Relaxed structures from a DFT study of Cl substituting for Al at the coincidence interface of NiAl(110) with Ta-terminated WC-type TaN(0001)

They can include metastable forms and reference structures, such as a clean host or a free molecule. Learned potentials proposed many of the starting structures, and made any amorphous part.

A periodic cell (Al77ClN60Ni78Ta80), relaxed in r2SCAN with the first 66 atoms held:
296
Lattice="-8.5906 8.0993 0 -5.7271 -12.149 0 -0.0582 0.4346 23.472" pbc="T T T"
Ni -6.718 -8.091 0.208
Ni -8.602 -3.862 0.227
Ni -9.191 -7.837 0.317
Ni -6.102 -4.305 0.259
Ni -3.56 -4.176 0.258
Ni -12.082 -3.805 0.308
Ni -11.728 -0.152 0.332
Ni -0.564 -0.095 0.284
Ni -8.913 0.208 0.302
Ni -9.167 4.173 0.252
Ni -5.968 4.305 0.345
Al -4.942 -9.923 0.364
Al -4.818 -6.424 0.356
Al -10.448 -5.653 0.384
Al -2.179 -2.166 0.442
Al -10.343 -2.115 0.378
Al -7.555 -1.764 0.414
Al -1.997 1.885 0.4
Al -10.459 2.085 0.374
Al -7.443 2.376 0.408
Al -7.668 6.096 0.378
Al -4.993 -2.033 0.492
Ni -3.462 -0.178 0.512
Ni -6.156 0.343 0.475
Al -4.598 2.141 0.517
Al -7.687 -6.005 0.758
N -4.347 -6.405 20.047
N -5.057 -9.253 20.054
N -7.192 -7.238 20.104
N -9.377 -5.212 20.108
N -6.496 -4.389 20.088
N -3.619 -3.574 20.053
N -11.529 -3.186 20.069
N -8.662 -2.391 20.101
N -5.774 -1.571 20.094
N -2.891 -0.736 20.09
N -10.801 -0.348 20.075
N -7.946 0.446 20.101
N -5.075 1.257 20.11
N -2.199 2.089 20.079
N -10.095 2.502 20.054
N -7.24 3.281 20.074
N -4.354 4.089 20.077
N -9.35 5.323 20.077
N -6.504 6.116 20.08
N -8.64 8.171 20.066
Ta -6.258 -10.439 21.516
Ta -8.389 -8.433 21.543
Ta -5.473 -7.631 21.539
Ta -10.57 -6.49 21.504
Ta -4.807 -4.744 21.475
Ta -12.706 -4.4 21.525
Ta -6.971 -2.798 21.55
Ta -4.045 -1.955 21.532
Ta -12.017 -1.556 21.528
Ta -1.183 -1.141 21.531
Ta -9.159 -0.771 21.541
Ta -11.3 1.288 21.519
Ta -8.502 2.066 21.524
Ta -5.632 2.887 21.543
Ta -10.563 4.123 21.522
Ta -7.689 4.861 21.549
Ta -7.681 -5.612 21.599
Ta -9.924 -3.611 21.555
Ta -6.274 0.002 21.598
Ta -3.388 0.92 21.597
Ni -3.379 -6.107 2.349
Ni -11.93 -1.975 2.34
Ni -6.306 -10.113 2.406
Al -4.82 -8.12 2.391
Ni -11.891 -5.943 2.376
Al -4.809 -4.055 2.419
Al -13.411 -3.993 2.356
Al -1.971 -4.042 2.382
Al -10.449 -3.927 2.401
Ni -8.964 -1.933 2.431
Al -10.435 0.049 2.371
Al -1.96 -0.013 2.43
Ni -9.024 2.121 2.382
Al -7.615 4.176 2.385
Ni -9.127 6.112 2.384
Al -7.707 -8.075 2.469
Ni -6.167 -6.075 2.538
Al -7.588 -3.973 2.474
Ni -3.464 -2.013 2.516
Ni -6.231 -1.938 2.542
Al -7.608 0.128 2.451
Al -4.815 0.065 2.519
Ni -3.347 2.044 2.528
Ni -6.16 2.141 2.495
Al -4.766 4.147 2.457
Ni -9.14 -5.995 2.578
Ni -6.226 -8.041 4.449
Ni -11.946 -3.966 4.382
Ni -3.368 -3.971 4.45
Al -13.377 -1.971 4.388
Al -10.488 -1.971 4.41
Ni -11.91 0.035 4.377
Ni -0.496 0.041 4.414
Al -10.505 2.084 4.403
Ni -9.08 4.116 4.402
Al -7.64 6.135 4.406
Al -7.654 -10.073 4.481
Ni -9.111 -8.034 4.514
Al -10.547 -6.006 4.516
Al -7.656 -6.026 4.518
Al -4.751 -6.036 4.466
Ni -9.067 -4.004 4.478
Ni -6.216 -4.029 4.501
Al -7.647 -1.974 4.527
Al -4.824 -1.97 4.542
Al -1.929 -1.979 4.453
Ni -3.377 0.043 4.507
Ni -9.058 0.06 4.453
Ni -6.239 0.073 4.545
Al -7.65 2.1 4.478
Al -4.795 2.082 4.532
Ni -6.212 4.099 4.46
Ni -6.194 -10.039 6.428
Al -4.751 -8.035 6.416
Ni -3.344 -5.979 6.444
Al -13.379 -3.991 6.409
Ni -11.932 -1.982 6.414
Al -10.515 0.047 6.431
Al -1.914 0.078 6.449
Ni -9.054 6.125 6.444
Al -7.65 -8.032 6.497
Ni -11.972 -6.01 6.503
Ni -6.206 -6.028 6.514
Al -10.526 -4.012 6.473
Al -7.665 -4 6.544
Al -4.805 -3.973 6.499
Ni -9.107 -1.987 6.504
Ni -3.346 -1.955 6.501
Al -7.679 0.046 6.549
Ni -9.101 2.08 6.475
Ni -3.359 2.095 6.513
Al -10.504 4.116 6.472
Al -7.64 4.089 6.475
Al -4.813 4.097 6.549
Ni -9.101 -6.031 6.563
Ni -6.248 -1.961 6.587
Al -4.795 0.057 6.56
Ni -6.236 2.052 6.568
Ni -6.142 -8.007 8.443
Ni -12.018 -4.046 8.447
Ni -3.448 -3.965 8.449
Al -13.354 -1.974 8.433
Al -1.864 -1.885 8.437
Ni -11.934 0.016 8.426
Ni -0.482 0.107 8.413
Al -10.576 2.01 8.445
Ni -8.997 4.083 8.446
Al -7.616 -10.009 8.492
Al -4.774 -5.991 8.501
Al -10.551 -2.04 8.514
Ni -9.185 0.002 8.537
Ni -3.266 0.096 8.519
Al -7.658 6.087 8.514
Ni -9.046 -8.027 8.563
Al -10.568 -6.09 8.569
Al -7.632 -5.974 8.57
Ni -9.157 -4.031 8.563
Ni -6.201 -3.942 8.575
Al -7.714 -1.977 8.589
Al -4.761 -1.903 8.569
Ni -6.25 0.057 8.623
Al -7.711 2.013 8.561
Al -4.736 2.065 8.581
Ni -6.255 4.011 8.606
Cl -10.524 4.139 10.28
Ni -6.148 -9.861 10.427
Al -4.634 -8.057 10.439
Al -7.436 -7.833 10.529
Al -10.754 -4.281 10.527
Al -13.587 -4.066 10.451
Ni -11.997 -2.266 10.489
Al -1.85 0.234 10.536
Ni -6.069 -5.833 10.582
Al -7.723 -4 10.576
Al -4.888 -3.604 10.612
Al -10.626 -0.12 10.558
Al -4.639 -0.114 10.58
Al -7.857 0.248 10.596
Ni -3.191 2.218 10.649
Al -7.578 3.667 10.639
Al -4.723 4.113 10.584
Ni -9.004 5.904 10.618
Ni -9.07 -6.008 10.69
Ni -3.584 -5.94 10.678
Ni -9.198 -2.097 10.665
Ni -2.95 -1.83 10.67
Ni -6.444 -1.727 10.662
Ni -5.967 1.847 10.65
Ni -9.617 2.034 10.705
Ni -6.479 5.922 10.701
Ta -6.273 -10.521 12.818
Ta -11.976 -1.503 12.841
Ta -10.52 4.099 12.766
Ta -8.497 -8.449 12.903
Ta -5.605 -7.627 12.883
Ta -10.555 -6.402 12.893
Ta -7.674 -5.66 12.885
Ta -4.839 -4.868 12.925
Ta -12.632 -4.382 12.895
Ta -9.774 -3.558 12.896
Ta -6.981 -2.778 12.91
Ta -4.191 -2.001 12.863
Ta -1.233 -1.165 12.882
Ta -9.113 -0.722 12.912
Ta -6.281 0.066 12.898
Ta -3.424 0.86 12.886
Ta -11.24 1.27 12.902
Ta -8.332 2.092 12.884
Ta -5.566 2.917 12.919
Ta -7.671 4.978 12.942
N -5.071 -9.267 14.321
N -9.343 -5.202 14.348
N -3.627 -3.595 14.306
N -11.478 -3.161 14.338
N -2.927 -0.769 14.32
N -2.218 2.071 14.329
N -10.056 2.503 14.317
N -9.37 5.318 14.33
N -8.635 8.154 14.331
N -7.232 -7.245 14.358
N -4.34 -6.44 14.352
N -6.499 -4.411 14.356
N -8.635 -2.358 14.366
N -5.794 -1.566 14.358
N -10.781 -0.341 14.357
N -7.913 0.467 14.373
N -5.067 1.275 14.355
N -7.205 3.318 14.378
N -4.361 4.126 14.375
N -6.477 6.147 14.367
Ta -6.259 -10.474 15.746
Ta -10.552 4.11 15.74
Ta -8.409 -8.451 15.775
Ta -5.545 -7.646 15.761
Ta -10.55 -6.412 15.783
Ta -7.69 -5.613 15.78
Ta -4.825 -4.806 15.766
Ta -12.698 -4.386 15.765
Ta -9.832 -3.58 15.775
Ta -6.972 -2.779 15.784
Ta -4.11 -1.97 15.757
Ta -11.984 -1.559 15.755
Ta -1.251 -1.155 15.756
Ta -9.117 -0.746 15.783
Ta -6.256 0.059 15.784
Ta -3.396 0.863 15.769
Ta -11.266 1.276 15.765
Ta -8.403 2.092 15.774
Ta -5.542 2.896 15.788
Ta -7.691 4.925 15.783
N -5.066 -9.258 17.198
N -7.214 -7.232 17.219
N -4.35 -6.425 17.202
N -9.356 -5.207 17.225
N -6.502 -4.401 17.22
N -3.629 -3.582 17.196
N -11.506 -3.179 17.209
N -8.643 -2.373 17.225
N -5.779 -1.563 17.222
N -2.916 -0.751 17.21
N -10.792 -0.348 17.21
N -7.926 0.461 17.225
N -5.063 1.267 17.228
N -2.202 2.079 17.21
N -10.076 2.493 17.2
N -7.214 3.295 17.224
N -4.35 4.102 17.224
N -9.364 5.326 17.203
N -6.496 6.136 17.217
N -8.644 8.16 17.2
Ta -6.258 -10.466 18.642
Ta -5.543 -7.63 18.647
Ta -4.828 -4.796 18.637
Ta -12.703 -4.398 18.648
Ta -11.988 -1.56 18.645
Ta -11.272 1.277 18.642
Ta -10.553 4.116 18.636
Ta -8.406 -8.448 18.662
Ta -10.555 -6.427 18.659
Ta -7.692 -5.614 18.682
Ta -9.841 -3.591 18.666
Ta -6.979 -2.778 18.669
Ta -4.108 -1.958 18.654
Ta -1.245 -1.149 18.65
Ta -9.125 -0.758 18.665
Ta -6.258 0.052 18.679
Ta -3.395 0.868 18.671
Ta -8.412 2.077 18.656
Ta -5.546 2.881 18.669
Ta -7.694 4.917 18.657

A slab (Al77ClN60Ni78Ta80), relaxed in r2SCAN with the first 66 atoms held:
296
Lattice="-8.5906 8.0993 0 -5.7271 -12.149 0 0 0 34.22" pbc="T T F"
N -5.776 -12.077 13.678
N -7.926 -10.06 13.691
N -5.057 -9.253 13.666
N -7.192 -7.238 13.715
N -4.347 -6.405 13.658
N -9.377 -5.212 13.719
N -6.496 -4.389 13.7
N -3.619 -3.574 13.664
N -11.529 -3.186 13.681
N -8.662 -2.391 13.712
N -5.774 -1.571 13.706
N -2.891 -0.736 13.701
N -10.801 -0.348 13.687
N -7.946 0.446 13.712
N -5.075 1.257 13.721
N -10.095 2.502 13.665
N -7.24 3.281 13.685
N -4.354 4.089 13.689
N -9.35 5.323 13.689
N -6.504 6.116 13.692
Ta -6.258 -10.439 15.127
Ta -10.57 -6.49 15.116
Ta -4.807 -4.744 15.087
Ta -12.706 -4.4 15.136
Ta -1.972 -3.976 15.134
Ta -4.045 -1.955 15.143
Ta -12.017 -1.556 15.139
Ta -1.183 -1.141 15.142
Ta -11.3 1.288 15.13
Ta -8.502 2.066 15.136
Ta -8.389 -8.433 15.154
Ta -5.473 -7.631 15.151
Ta -7.681 -5.612 15.211
Ta -9.924 -3.611 15.167
Ta -6.971 -2.798 15.161
Ta -9.159 -0.771 15.153
Ta -6.274 0.002 15.209
Ta -3.388 0.92 15.209
Ta -5.632 2.887 15.154
Ta -7.689 4.861 15.161
Ni -6.776 -7.657 17.292
Ni -6.16 -3.87 17.343
Ni -3.618 -3.742 17.341
Ni -8.66 -3.427 17.311
Ni -9.226 4.608 17.335
Al -5 -9.488 17.447
Ni -9.249 -7.402 17.401
Al -4.876 -5.99 17.439
Ni -12.14 -3.371 17.392
Ni -11.786 0.283 17.415
Ni -0.622 0.339 17.368
Ni -8.971 0.642 17.386
Ni -6.026 4.74 17.429
Al -7.783 -9.829 17.483
Al -10.506 -5.218 17.467
Al -10.401 -1.681 17.462
Al -2.237 -1.731 17.526
Al -7.613 -1.33 17.498
Al -10.517 2.52 17.458
Al -7.501 2.811 17.491
Al -7.726 6.531 17.461
Al -5.051 -1.598 17.575
Ni -3.52 0.257 17.595
Ni -6.215 0.777 17.558
Al -4.656 2.576 17.6
Al -7.745 -5.571 17.841
Cl -5.05 -9.277 4.688
Ta -6.308 -10.525 6.492
Ta -8.441 -8.441 6.514
Ta -5.562 -7.573 6.49
Ta -10.549 -6.421 6.508
Ta -7.685 -5.61 6.513
Ta -4.829 -4.8 6.51
Ta -12.691 -4.438 6.51
Ta -1.972 -3.991 6.5
Ta -9.831 -3.588 6.511
Ta -6.971 -2.777 6.511
Ta -4.118 -1.968 6.507
Ta -11.916 -1.583 6.492
Ta -1.251 -1.164 6.509
Ta -9.116 -0.756 6.513
Ta -6.256 0.048 6.511
Ta -3.396 0.861 6.514
Ta -11.243 1.296 6.506
Ta -8.401 2.076 6.505
Ta -5.543 2.882 6.509
Ta -7.695 4.91 6.504
N -5.066 -9.26 7.921
N -10.074 -8.046 7.978
N -7.219 -7.226 7.971
N -4.351 -6.416 7.965
N -12.224 -6.019 7.975
N -9.36 -5.21 7.979
N -6.5 -4.396 7.981
N -3.635 -3.585 7.974
N -11.499 -3.19 7.968
N -8.642 -2.375 7.981
N -5.783 -1.564 7.983
N -2.922 -0.756 7.979
N -10.782 -0.351 7.967
N -0.059 0.047 7.967
N -7.925 0.459 7.979
N -5.069 1.268 7.981
N -2.211 2.075 7.971
N -10.078 2.482 7.97
N -7.213 3.292 7.976
N -9.362 5.317 7.973
Ta -6.26 -10.47 9.366
Ta -8.406 -8.448 9.383
Ta -5.545 -7.637 9.365
Ta -10.556 -6.424 9.384
Ta -7.693 -5.611 9.39
Ta -4.832 -4.799 9.379
Ta -12.705 -4.395 9.377
Ta -1.967 -3.991 9.375
Ta -9.839 -3.588 9.388
Ta -6.978 -2.777 9.39
Ta -4.115 -1.965 9.384
Ta -11.989 -1.563 9.366
Ta -1.252 -1.156 9.382
Ta -9.123 -0.755 9.387
Ta -6.262 0.057 9.392
Ta -3.399 0.867 9.39
Ta -11.275 1.27 9.372
Ta -8.409 2.08 9.381
Ta -5.546 2.89 9.387
Ta -7.693 4.915 9.38
N -5.781 -12.088 10.819
N -7.93 -10.067 10.828
N -5.067 -9.255 10.809
N -7.215 -7.23 10.831
N -4.352 -6.423 10.814
N -9.36 -5.211 10.836
N -6.505 -4.399 10.834
N -3.635 -3.581 10.82
N -11.51 -3.183 10.823
N -8.648 -2.376 10.836
N -5.784 -1.563 10.838
N -2.919 -0.748 10.833
N -10.795 -0.35 10.821
N -7.929 0.457 10.835
N -5.067 1.268 10.84
N -10.079 2.486 10.818
N -7.216 3.291 10.829
N -4.352 4.1 10.831
N -9.361 5.324 10.823
N -6.5 6.128 10.824
Ta -6.259 -10.465 12.256
Ta -8.407 -8.447 12.273
Ta -5.544 -7.63 12.258
Ta -10.557 -6.429 12.268
Ta -7.693 -5.613 12.293
Ta -4.83 -4.795 12.25
Ta -12.704 -4.4 12.261
Ta -1.963 -3.984 12.254
Ta -9.843 -3.593 12.278
Ta -6.981 -2.778 12.281
Ta -4.11 -1.957 12.272
Ta -11.989 -1.561 12.257
Ta -1.245 -1.15 12.267
Ta -9.127 -0.759 12.275
Ta -6.261 0.052 12.29
Ta -3.396 0.87 12.287
Ta -11.274 1.276 12.254
Ta -8.413 2.075 12.267
Ta -5.548 2.88 12.278
Ta -7.694 4.914 12.267
Ni -3.436 -5.671 19.43
Ni -11.951 -5.517 19.45
Al -13.468 -3.561 19.446
Ni -11.998 -1.541 19.425
Ni -6.35 -9.678 19.491
Al -4.868 -7.683 19.491
Al -10.538 -7.569 19.54
Al -4.858 -3.613 19.499
Al -2.03 -3.607 19.46
Al -10.519 -3.493 19.489
Ni -9.033 -1.501 19.507
Al -2.005 0.426 19.513
Al -10.507 0.48 19.464
Al -7.675 0.562 19.532
Ni -9.094 2.553 19.455
Al -7.678 4.609 19.461
Ni -9.186 6.546 19.455
Al -7.74 -7.634 19.562
Ni -6.205 -5.63 19.616
Al -7.642 -3.534 19.555
Ni -3.51 -1.57 19.584
Ni -6.284 -1.496 19.616
Al -4.859 0.508 19.597
Ni -3.378 2.485 19.603
Ni -6.216 2.578 19.574
Ni -9.193 -5.556 19.653
Al -4.841 -9.635 21.506
Ni -9.135 -3.576 21.549
Ni -12.022 -3.543 21.473
Ni -3.415 -3.53 21.517
Al -10.568 -1.541 21.509
Al -1.973 -1.541 21.532
Ni -11.98 0.467 21.499
Ni -9.147 0.491 21.54
Ni -0.542 0.481 21.514
Al -10.575 2.514 21.497
Al -7.724 2.529 21.538
Ni -9.148 4.543 21.465
Ni -6.281 4.524 21.527
Al -7.71 6.566 21.49
Al -7.68 -9.628 21.581
Ni -9.132 -7.586 21.593
Ni -6.253 -7.594 21.559
Al -10.611 -5.572 21.577
Al -7.684 -5.583 21.59
Al -4.792 -5.597 21.568
Ni -6.245 -3.573 21.575
Al -7.713 -1.534 21.583
Al -4.854 -1.524 21.602
Ni -6.287 0.516 21.599
Ni -3.396 0.487 21.587
Al -4.826 2.524 21.592
Al -13.425 -3.562 23.538
Al -10.59 -3.569 23.541
Al -1.968 -3.554 23.532
Al -7.729 4.531 23.536
Ni -6.23 -9.623 23.59
Al -7.664 -7.601 23.601
Al -4.816 -7.6 23.583
Ni -12.033 -5.606 23.562
Ni -9.146 -5.593 23.592
Ni -6.232 -5.568 23.616
Ni -3.395 -5.57 23.592
Al -7.71 -3.56 23.572
Al -4.817 -3.547 23.581
Ni -12.013 -1.537 23.574
Ni -9.165 -1.546 23.574
Ni -6.278 -1.532 23.596
Ni -3.382 -1.506 23.587
Al -10.595 0.486 23.567
Al -7.73 0.483 23.574
Al -4.836 0.5 23.59
Al -1.95 0.505 23.564
Ni -9.161 2.5 23.561
Ni -6.299 2.503 23.584
Ni -3.392 2.535 23.592
Al -4.859 4.535 23.572
Ni -9.126 6.567 23.554
Al -7.695 -9.624 25.588
Al -4.831 -9.616 25.646
Ni -9.146 -7.607 25.563
Ni -6.23 -7.597 25.641
Al -10.59 -5.592 25.586
Al -7.71 -5.582 25.589
Ni -12.008 -3.565 25.551
Ni -9.16 -3.57 25.564
Ni -6.266 -3.556 25.564
Ni -3.382 -3.541 25.561
Al -10.572 -1.541 25.58
Al -7.716 -1.545 25.595
Al -4.834 -1.529 25.599
Al -1.958 -1.527 25.594
Ni -12.007 0.49 25.638
Ni -9.148 0.483 25.571
Ni -6.29 0.487 25.572
Ni -3.384 0.495 25.571
Ni -0.526 0.494 25.561
Al -10.557 2.518 25.587
Al -7.722 2.51 25.592
Al -4.846 2.509 25.595
Ni -9.143 4.539 25.556
Ni -6.296 4.524 25.561
Al -7.709 6.561 25.585
Al -4.818 -5.587 25.658
Ni -6.353 -9.661 27.503
Ni -12.01 -5.588 27.503
Ni -9.157 -5.589 27.499
Ni -6.359 -5.55 27.498
Ni -3.301 -5.545 27.511
Ni -11.909 -1.567 27.502
Ni -9.139 -1.54 27.507
Ni -6.276 -1.54 27.501
Ni -3.398 -1.533 27.503
Ni -9.125 2.512 27.518
Ni -6.284 2.509 27.504
Ni -3.417 2.513 27.503
Ni -9.122 6.574 27.508
Al -7.724 -7.608 27.672
Al -13.425 -3.55 27.675
Al -10.572 -3.572 27.695
Al -7.715 -3.557 27.688
Al -4.832 -3.562 27.668
Al -1.959 -3.546 27.698
Al -10.55 0.489 27.688
Al -7.704 0.481 27.692
Al -4.84 0.485 27.68
Al -1.976 0.489 27.695
Al -7.71 4.54 27.688
Al -4.854 4.535 27.68

A slab (Al77ClN60Ni78Ta80), relaxed in r2SCAN with the first 66 atoms held:
296
Lattice="-8.5906 8.0993 0 -5.7271 -12.149 0 0 0 34.22" pbc="T T F"
N -5.776 -12.077 13.678
N -7.926 -10.06 13.691
N -5.057 -9.253 13.666
N -7.192 -7.238 13.715
N -4.347 -6.405 13.658
N -9.377 -5.212 13.719
N -6.496 -4.389 13.7
N -3.619 -3.574 13.664
N -11.529 -3.186 13.681
N -8.662 -2.391 13.712
N -5.774 -1.571 13.706
N -2.891 -0.736 13.701
N -10.801 -0.348 13.687
N -7.946 0.446 13.712
N -5.075 1.257 13.721
N -10.095 2.502 13.665
N -7.24 3.281 13.685
N -4.354 4.089 13.689
N -9.35 5.323 13.689
N -6.504 6.116 13.692
Ta -6.258 -10.439 15.127
Ta -10.57 -6.49 15.116
Ta -4.807 -4.744 15.087
Ta -12.706 -4.4 15.136
Ta -1.972 -3.976 15.134
Ta -4.045 -1.955 15.143
Ta -12.017 -1.556 15.139
Ta -1.183 -1.141 15.142
Ta -11.3 1.288 15.13
Ta -8.502 2.066 15.136
Ta -8.389 -8.433 15.154
Ta -5.473 -7.631 15.151
Ta -7.681 -5.612 15.211
Ta -9.924 -3.611 15.167
Ta -6.971 -2.798 15.161
Ta -9.159 -0.771 15.153
Ta -6.274 0.002 15.209
Ta -3.388 0.92 15.209
Ta -5.632 2.887 15.154
Ta -7.689 4.861 15.161
Ni -6.776 -7.657 17.292
Ni -6.16 -3.87 17.343
Ni -3.618 -3.742 17.341
Ni -8.66 -3.427 17.311
Ni -9.226 4.608 17.335
Al -5 -9.488 17.447
Ni -9.249 -7.402 17.401
Al -4.876 -5.99 17.439
Ni -12.14 -3.371 17.392
Ni -11.786 0.283 17.415
Ni -0.622 0.339 17.368
Ni -8.971 0.642 17.386
Ni -6.026 4.74 17.429
Al -7.783 -9.829 17.483
Al -10.506 -5.218 17.467
Al -10.401 -1.681 17.462
Al -2.237 -1.731 17.526
Al -7.613 -1.33 17.498
Al -10.517 2.52 17.458
Al -7.501 2.811 17.491
Al -7.726 6.531 17.461
Al -5.051 -1.598 17.575
Ni -3.52 0.257 17.595
Ni -6.215 0.777 17.558
Al -4.656 2.576 17.6
Al -7.745 -5.571 17.841
Ta -6.258 -10.475 6.503
Ta -8.406 -8.45 6.508
Ta -5.543 -7.64 6.502
Ta -10.552 -6.427 6.507
Ta -7.69 -5.615 6.508
Ta -4.827 -4.804 6.501
Ta -12.7 -4.401 6.503
Ta -1.962 -3.995 6.5
Ta -9.836 -3.592 6.508
Ta -6.974 -2.78 6.509
Ta -4.111 -1.969 6.505
Ta -11.984 -1.566 6.502
Ta -1.247 -1.16 6.503
Ta -9.119 -0.757 6.507
Ta -6.257 0.053 6.511
Ta -3.395 0.864 6.509
Ta -11.268 1.269 6.5
Ta -8.404 2.077 6.505
Ta -5.541 2.887 6.509
Ta -7.688 4.913 6.504
N -5.781 -12.094 7.971
N -7.931 -10.069 7.976
N -5.065 -9.259 7.97
N -7.215 -7.234 7.975
N -4.35 -6.424 7.968
N -12.223 -6.021 7.973
N -9.361 -5.211 7.978
N -6.5 -4.399 7.976
N -3.634 -3.588 7.97
N -11.507 -3.186 7.972
N -8.645 -2.376 7.977
N -5.783 -1.565 7.979
N -2.918 -0.753 7.975
N -10.791 -0.351 7.971
N -7.928 0.458 7.977
N -5.066 1.268 7.98
N -10.075 2.485 7.969
N -7.212 3.293 7.975
N -4.35 4.103 7.977
N -9.36 5.32 7.97
Ta -6.262 -10.47 9.376
Ta -8.41 -8.447 9.384
Ta -5.546 -7.635 9.376
Ta -10.557 -6.425 9.383
Ta -7.694 -5.612 9.387
Ta -4.831 -4.8 9.373
Ta -12.704 -4.398 9.377
Ta -1.965 -3.99 9.372
Ta -9.841 -3.589 9.384
Ta -6.978 -2.778 9.386
Ta -4.114 -1.965 9.38
Ta -11.988 -1.563 9.375
Ta -1.25 -1.156 9.377
Ta -9.125 -0.754 9.383
Ta -6.262 0.056 9.389
Ta -3.398 0.868 9.386
Ta -11.272 1.273 9.372
Ta -8.409 2.08 9.379
Ta -5.546 2.889 9.385
Ta -7.693 4.916 9.378
N -5.781 -12.09 10.82
N -7.933 -10.067 10.829
N -5.067 -9.255 10.819
N -7.216 -7.228 10.833
N -4.351 -6.42 10.815
N -9.36 -5.211 10.835
N -6.505 -4.399 10.831
N -3.635 -3.581 10.818
N -11.509 -3.185 10.825
N -8.648 -2.376 10.834
N -5.784 -1.563 10.836
N -2.918 -0.748 10.831
N -10.793 -0.349 10.822
N -7.93 0.457 10.833
N -5.067 1.267 10.839
N -10.078 2.487 10.818
N -7.216 3.291 10.829
N -4.353 4.099 10.831
N -9.36 5.325 10.822
N -6.499 6.127 10.825
Ta -4.83 -4.795 12.249
Ta -6.259 -10.466 12.259
Ta -8.408 -8.447 12.273
Ta -5.544 -7.629 12.261
Ta -10.557 -6.43 12.267
Ta -7.694 -5.613 12.292
Ta -12.704 -4.401 12.261
Ta -1.963 -3.984 12.253
Ta -9.842 -3.593 12.277
Ta -6.981 -2.778 12.279
Ta -4.11 -1.957 12.27
Ta -11.988 -1.561 12.26
Ta -1.246 -1.15 12.266
Ta -9.127 -0.759 12.274
Ta -6.261 0.051 12.289
Ta -3.397 0.869 12.286
Ta -11.273 1.277 12.254
Ta -8.413 2.075 12.266
Ta -5.548 2.88 12.277
Ta -7.694 4.914 12.266
Ni -3.433 -5.674 19.428
Ni -11.954 -5.509 19.448
Al -13.474 -3.558 19.446
Ni -11.994 -1.54 19.423
Ni -6.357 -9.675 19.488
Al -4.87 -7.684 19.478
Al -10.544 -7.563 19.536
Al -4.855 -3.612 19.502
Al -2.029 -3.607 19.462
Al -10.514 -3.489 19.486
Ni -9.023 -1.501 19.513
Al -2.012 0.428 19.518
Al -10.495 0.479 19.459
Al -7.666 0.563 19.534
Ni -9.088 2.552 19.453
Al -7.68 4.613 19.462
Ni -9.193 6.549 19.46
Al -7.748 -7.632 19.555
Ni -9.194 -5.551 19.649
Ni -6.202 -5.631 19.61
Al -7.635 -3.532 19.555
Ni -3.51 -1.57 19.592
Ni -6.276 -1.497 19.623
Al -4.858 0.509 19.603
Ni -3.384 2.49 19.603
Ni -6.214 2.582 19.571
Al -4.843 -9.634 21.491
Ni -6.261 -7.599 21.532
Ni -9.123 -3.568 21.549
Ni -12.021 -3.538 21.465
Ni -3.414 -3.529 21.529
Al -10.555 -1.536 21.5
Al -1.981 -1.536 21.548
Ni -11.975 0.465 21.47
Ni -9.125 0.497 21.54
Ni -0.558 0.486 21.52
Al -10.569 2.518 21.488
Al -7.712 2.535 21.541
Ni -9.149 4.546 21.469
Ni -6.279 4.533 21.524
Al -7.717 6.573 21.49
Al -7.697 -9.628 21.581
Ni -9.144 -7.577 21.584
Al -10.612 -5.563 21.569
Al -7.683 -5.577 21.579
Al -4.793 -5.593 21.562
Ni -6.241 -3.571 21.583
Al -7.698 -1.528 21.596
Al -4.853 -1.521 21.621
Ni -6.277 0.523 21.613
Ni -3.406 0.491 21.603
Al -4.828 2.528 21.597
Al -4.816 -7.593 23.537
Al -10.592 -3.556 23.529
Al -13.427 -3.548 23.521
Ni -11.999 -1.523 23.543
Al -10.577 0.496 23.53
Ni -9.153 2.51 23.545
Al -7.723 4.543 23.525
Ni -6.243 -9.613 23.558
Al -7.686 -7.593 23.568
Ni -12.032 -5.584 23.553
Ni -9.146 -5.574 23.575
Ni -6.247 -5.56 23.602
Ni -3.385 -5.556 23.57
Al -7.699 -3.551 23.587
Al -4.817 -3.539 23.602
Al -1.968 -3.543 23.55
Ni -9.153 -1.536 23.579
Ni -6.264 -1.532 23.634
Ni -3.394 -1.509 23.618
Al -7.705 0.488 23.602
Al -4.837 0.501 23.628
Al -1.972 0.511 23.595
Ni -6.279 2.514 23.6
Ni -3.411 2.539 23.614
Al -4.859 4.546 23.574
Ni -9.131 6.586 23.568
Ni -12.013 -3.553 25.546
Ni -9.182 -3.569 25.542
Ni -9.116 4.544 25.549
Ni -6.298 4.527 25.55
Ni -6.229 -11.642 25.557
Al -7.669 -9.616 25.578
Al -4.827 -9.611 25.575
Ni -9.141 -7.602 25.557
Ni -6.251 -7.581 25.562
Al -10.593 -5.593 25.572
Al -7.716 -5.576 25.589
Al -4.816 -5.578 25.589
Ni -6.254 -3.549 25.623
Ni -3.392 -3.531 25.62
Al -10.587 -1.536 25.576
Al -7.727 -1.539 25.612
Al -1.949 -1.515 25.609
Ni -11.984 0.506 25.566
Ni -9.173 0.487 25.56
Ni -6.269 0.492 25.639
Ni -3.402 0.505 25.636
Al -10.556 2.53 25.578
Al -7.729 2.507 25.572
Al -7.699 6.565 25.578
Al -4.833 -1.504 25.673
Al -4.841 2.496 25.66
Ni -6.235 -9.621 27.503
Ni -12.005 -5.597 27.499
Ni -9.179 -5.608 27.488
Ni -6.274 -5.581 27.489
Ni -3.379 -5.582 27.504
Ni -12.005 -1.53 27.502
Ni -9.201 -1.549 27.509
Ni -9.136 2.498 27.508
Ni -6.384 2.528 27.49
Ni -3.287 2.549 27.488
Ni -9.076 6.568 27.516
Ni -6.409 -1.58 27.557
Ni -3.265 -1.558 27.558
Al -7.69 -7.596 27.681
Al -4.832 -7.591 27.69
Al -13.41 -3.554 27.692
Al -10.592 -3.577 27.685
Al -7.774 -3.594 27.65
Al -4.829 -3.634 27.697
Al -1.912 -3.577 27.667
Al -10.579 0.489 27.699
Al -7.748 0.471 27.667
Al -1.921 0.501 27.665
Al -7.701 4.532 27.699
Al -4.851 4.512 27.659
Cl -4.842 -1.907 29.295
